Relaxed crystal structures

Li5TiP3 (C2/c), relaxed in r2SCANh:
{"group": "C2/c", "cell": {"a": 13.027, "b": 5.87, "c": 8.209, "beta": 108.34}, "sites": [["Li", "4e", 0, 0.272, 0.25], ["Li", "8f", 0.1703, 0.2413, 0.5727], ["Li", "8f", 0.1716, 0.2605, 0.0979], ["Ti", "4e", 0, 0.7663, 0.25], ["P", "4a", 0, 0, 0], ["P", "8f", 0.1537, 0.4645, 0.8257]]}

Li3AlP2 (Cmce), relaxed in r2SCANh:
{"group": "Cmce", "cell": {"a": 11.48, "b": 11.713, "c": 5.801}, "sites": [["Li", "8d", 0.3842, 0, 0], ["Li", "16g", 0.1239, 0.2575, -0.021], ["Al", "8d", 0.1316, 0, 0], ["P", "8e", 0.25, 0.8844, 0.25], ["P", "8f", 0, 0.1179, 0.2116]]}

Li3P7 (R3m), relaxed in r2SCANh:
{"group": "R3m", "cell": {"a": 10.765, "c": 6.227}, "sites": [["Li", "9b", 0.1589, -0.1589, 0.52], ["P", "3a", 0, 0, 0.6525], ["P", "9b", -0.1042, 0.1042, 0.4963], ["P", "9b", -0.0701, 0.0701, 0.1671]]}

Li3P7 (P212121), relaxed in r2SCANh:
{"group": "P2_12_12_1", "cell": {"a": 9.797, "b": 10.498, "c": 7.644}, "sites": [["Li", "4a", 0.3073, 0.1823, 0.8496], ["Li", "4a", 0.8011, 0.1909, 0.5972], ["Li", "4a", 0.9754, 0.4863, 0.9309], ["P", "4a", 0.1257, 0.1807, 0.2167], ["P", "4a", 0.219, 0.0046, 0.1255], ["P", "4a", 0.0707, 0.2663, 0.9668], ["P", "4a", 0.9289, 0.1181, 0.3142], ["P", "4a", 0.0565, 0.9344, 0.9656], ["P", "4a", 0.9522, 0.1121, 0.8639], ["P", "4a", 0.8668, 0.0052, 0.0932]]}

LiSrP7 (P213), relaxed in r2SCANh:
{"group": "P2_13", "cell": {"a": 9.789}, "sites": [["Li", "4a", 0.3049, 0.3049, 0.3049], ["Sr", "4a", 0.6721, 0.6721, 0.6721], ["P", "4a", 0.1498, 0.1498, 0.1498], ["P", "12b", 0.029, 0.5589, 0.2497], ["P", "12b", 0.0478, 0.5758, 0.6086]]}

LiBaP7 (P213), relaxed in r2SCANh:
{"group": "P2_13", "cell": {"a": 9.831}, "sites": [["Li", "4a", 0.2845, 0.2845, 0.2845], ["Ba", "4a", 0.7206, 0.7206, 0.7206], ["P", "4a", 0.134, 0.134, 0.134], ["P", "12b", 0.019, 0.514, 0.2581], ["P", "12b", 0.0805, 0.5667, 0.6071]]}

LiCaP7 (P213), relaxed in r2SCANh:
{"group": "P2_13", "cell": {"a": 9.514}, "sites": [["Li", "4a", 0.3226, 0.3226, 0.3226], ["Ca", "4a", 0.6476, 0.6476, 0.6476], ["P", "4a", 0.162, 0.162, 0.162], ["P", "12b", 0.0331, 0.5867, 0.2407], ["P", "12b", 0.0297, 0.5811, 0.6105]]}

LiMgP7 (P213), relaxed in r2SCANh:
{"group": "P2_13", "cell": {"a": 9.152}, "sites": [["Li", "4a", 0.342, 0.342, 0.342], ["Mg", "4a", 0.6323, 0.6323, 0.6323], ["P", "4a", 0.1716, 0.1716, 0.1716], ["P", "12b", 0.0355, 0.6022, 0.2333], ["P", "12b", 0.0223, 0.5827, 0.615]]}

LiMgP (F-43m), relaxed in r2SCANh:
{"group": "F-43m", "cell": {"a": 5.982}, "sites": [["Mg", "4a", 0, 0, 0], ["Li", "4b", 0.5, 0.5, 0.5], ["P", "4c", 0.25, 0.25, 0.25]]}

LiCaP7 (P213), relaxed in HSE06:
{"group": "P2_13", "cell": {"a": 9.545}, "sites": [["Li", "4a", 0.3207, 0.3207, 0.3207], ["Ca", "4a", 0.6475, 0.6475, 0.6475], ["P", "4a", 0.1619, 0.1619, 0.1619], ["P", "12b", 0.0321, 0.587, 0.2411], ["P", "12b", 0.0293, 0.5813, 0.6095]]}

LiCaP7 (Pna21), relaxed in r2SCANh:
{"group": "Pna2_1", "cell": {"a": 9.068, "b": 10.117, "c": 9.771}, "sites": [["Li", "4a", 0.5013, 0.1799, 0.2], ["Ca", "4a", 0.0239, 0.1507, 0.7283], ["P", "4a", 0.857, 0.1472, 0.0509], ["P", "4a", 0.718, 0.0239, 0.1791], ["P", "4a", 0.0272, 1.0077, -0.013], ["P", "4a", 0.7306, 0.1663, 0.8617], ["P", "4a", 0.6886, -0.0391, 0.8284], ["P", "4a", 0.6731, 0.8697, 0.0353], ["P", "4a", 0.8859, 0.854, 0.9055]]}

LiCaP7 (P212121), relaxed in r2SCANh:
{"group": "P2_12_12_1", "cell": {"a": 8.275, "b": 11, "c": 9.551}, "sites": [["Ca", "4a", 0.4508, 0.1408, 0.1433], ["Li", "4a", 0.3628, 0.2493, 0.6748], ["P", "4a", 0.1552, 0.0672, 0.9787], ["P", "4a", 0.0735, 0.88, -0.0354], ["P", "4a", 0.1011, 0.1229, 0.7646], ["P", "4a", 0.9709, 0.1688, 0.0918], ["P", "4a", 0.8295, 0.9181, 0.9062], ["P", "4a", 0.8457, 0.0838, 0.757], ["P", "4a", 0.766, 0.099, 0.9844]]}
